Relaxed point defects in SiGaSeAs (R3m)

Each is one defect in a periodic cell, named by the atoms that it adds and removes. Nearby atoms may have rearranged, and its site needn't be the most stable one. Unless it was free, the lattice is the bulk crystal's, which may come from another functional.

As in place of one Se atom (As33Ga32Se31Si32, charge -1), relaxed in r2SCAN+rVV10:
128
Lattice="-14.8136 0 0 -7.4068 -12.829 0 -7.4068 -4.2763 15.9559" pbc="T T T"
Si -14.811 -12.822 0.007
Si -18.51 -6.417 0.005
Si -11.109 -6.415 0.005
Si -16.664 -9.623 0.051
Si -12.96 -9.62 0.051
Si -14.81 -6.413 0.05
Ga -22.22 -12.828 2.378
Ga -18.508 -12.824 2.381
Ga -14.813 -12.815 2.405
Ga -11.12 -12.824 2.381
Ga -20.36 -9.616 2.38
Ga -9.267 -9.616 2.38
Ga -18.504 -6.419 2.404
Ga -11.117 -6.417 2.404
Ga -7.404 -6.413 2.389
Ga -16.666 -3.217 2.382
Ga -12.962 -3.217 2.381
Ga -9.259 -3.203 2.39
Ga -5.553 -3.206 2.389
Ga -16.56 -9.559 2.456
Ga -13.068 -9.558 2.457
Ga -14.814 -6.538 2.454
Se -20.37 -11.76 3.553
Se -16.68 -11.768 3.561
Se -12.947 -11.768 3.562
Se -9.255 -11.76 3.553
Se -18.535 -8.557 3.56
Se -11.091 -8.555 3.56
Se -7.406 -8.555 3.554
Se -16.666 -5.325 3.561
Se -12.958 -5.327 3.56
Se -9.252 -5.339 3.563
Se -5.554 -5.342 3.564
Se -14.813 -2.133 3.554
Se -11.114 -2.134 3.555
Se -7.405 -2.139 3.563
Se -3.699 -2.135 3.554
As -14.814 -8.551 3.754
As -24.071 -13.899 6.895
As -20.368 -13.899 6.895
As -16.665 -13.9 6.893
As -12.961 -13.9 6.892
As -22.219 -10.691 6.894
As -18.517 -10.692 6.89
As -14.814 -10.7 6.88
As -11.109 -10.692 6.889
As -20.369 -7.484 6.893
As -16.672 -7.48 6.878
As -12.955 -7.48 6.879
As -9.256 -7.483 6.892
As -18.516 -4.276 6.892
As -14.813 -4.276 6.888
As -11.109 -4.276 6.893
As -7.406 -4.277 6.896
Si -14.813 -8.553 7.941
Si -20.366 -11.759 7.969
Si -16.663 -11.76 7.966
Si -12.96 -11.759 7.964
Si -9.257 -11.759 7.968
Si -18.514 -8.552 7.964
Si -11.108 -8.552 7.963
Si -7.405 -8.552 7.969
Si -16.662 -5.347 7.964
Si -12.96 -5.346 7.964
Si -9.257 -5.346 7.969
Si -5.552 -5.346 7.968
Si -14.811 -2.141 7.969
Si -11.108 -2.139 7.97
Si -7.404 -2.137 7.969
Si -3.702 -2.139 7.968
Ga -14.813 -8.551 10.338
Ga -25.921 -14.965 10.363
Ga -22.22 -14.964 10.365
Ga -18.519 -14.965 10.364
Ga -14.813 -14.966 10.363
Ga -24.069 -11.759 10.364
Ga -20.369 -11.759 10.365
Ga -16.669 -11.761 10.36
Ga -12.959 -11.76 10.358
Ga -22.22 -8.553 10.364
Ga -18.519 -8.553 10.359
Ga -11.108 -8.552 10.358
Ga -20.368 -5.343 10.362
Ga -16.663 -5.34 10.358
Ga -12.962 -5.34 10.359
Ga -9.257 -5.344 10.363
Se -24.071 -13.895 11.544
Se -20.368 -13.895 11.545
Se -16.664 -13.897 11.541
Se -12.96 -13.895 11.541
Se -22.22 -10.688 11.544
Se -18.516 -10.688 11.542
Se -14.813 -10.684 11.527
Se -11.109 -10.688 11.538
Se -20.368 -7.48 11.54
Se -16.661 -7.483 11.528
Se -12.965 -7.483 11.528
Se -9.258 -7.481 11.541
Se -18.516 -4.274 11.54
Se -14.812 -4.273 11.543
Se -11.108 -4.274 11.541
Se -7.405 -4.274 11.542
As -27.772 -16.035 14.872
As -24.066 -16.023 14.887
As -20.372 -16.021 14.889
As -16.667 -16.035 14.872
As -25.909 -12.832 14.888
As -22.221 -12.829 14.913
As -18.53 -12.83 14.889
As -14.813 -12.826 14.874
As -24.062 -9.632 14.889
As -20.375 -9.633 14.888
As -16.666 -9.622 14.882
As -12.955 -9.623 14.881
As -22.219 -6.418 14.872
As -18.514 -6.416 14.875
As -14.811 -6.407 14.883
As -11.11 -6.415 14.875
Si -16.667 -13.894 15.944
Si -12.957 -13.894 15.944
Si -14.809 -10.689 15.95
Si -20.365 -7.488 15.945
Si -12.959 -7.483 15.95
Si -9.257 -7.488 15.946
Si -18.51 -4.275 15.945
Si -11.113 -4.274 15.945
Si -7.405 -4.277 15.941
Si -16.66 -7.482 15.95
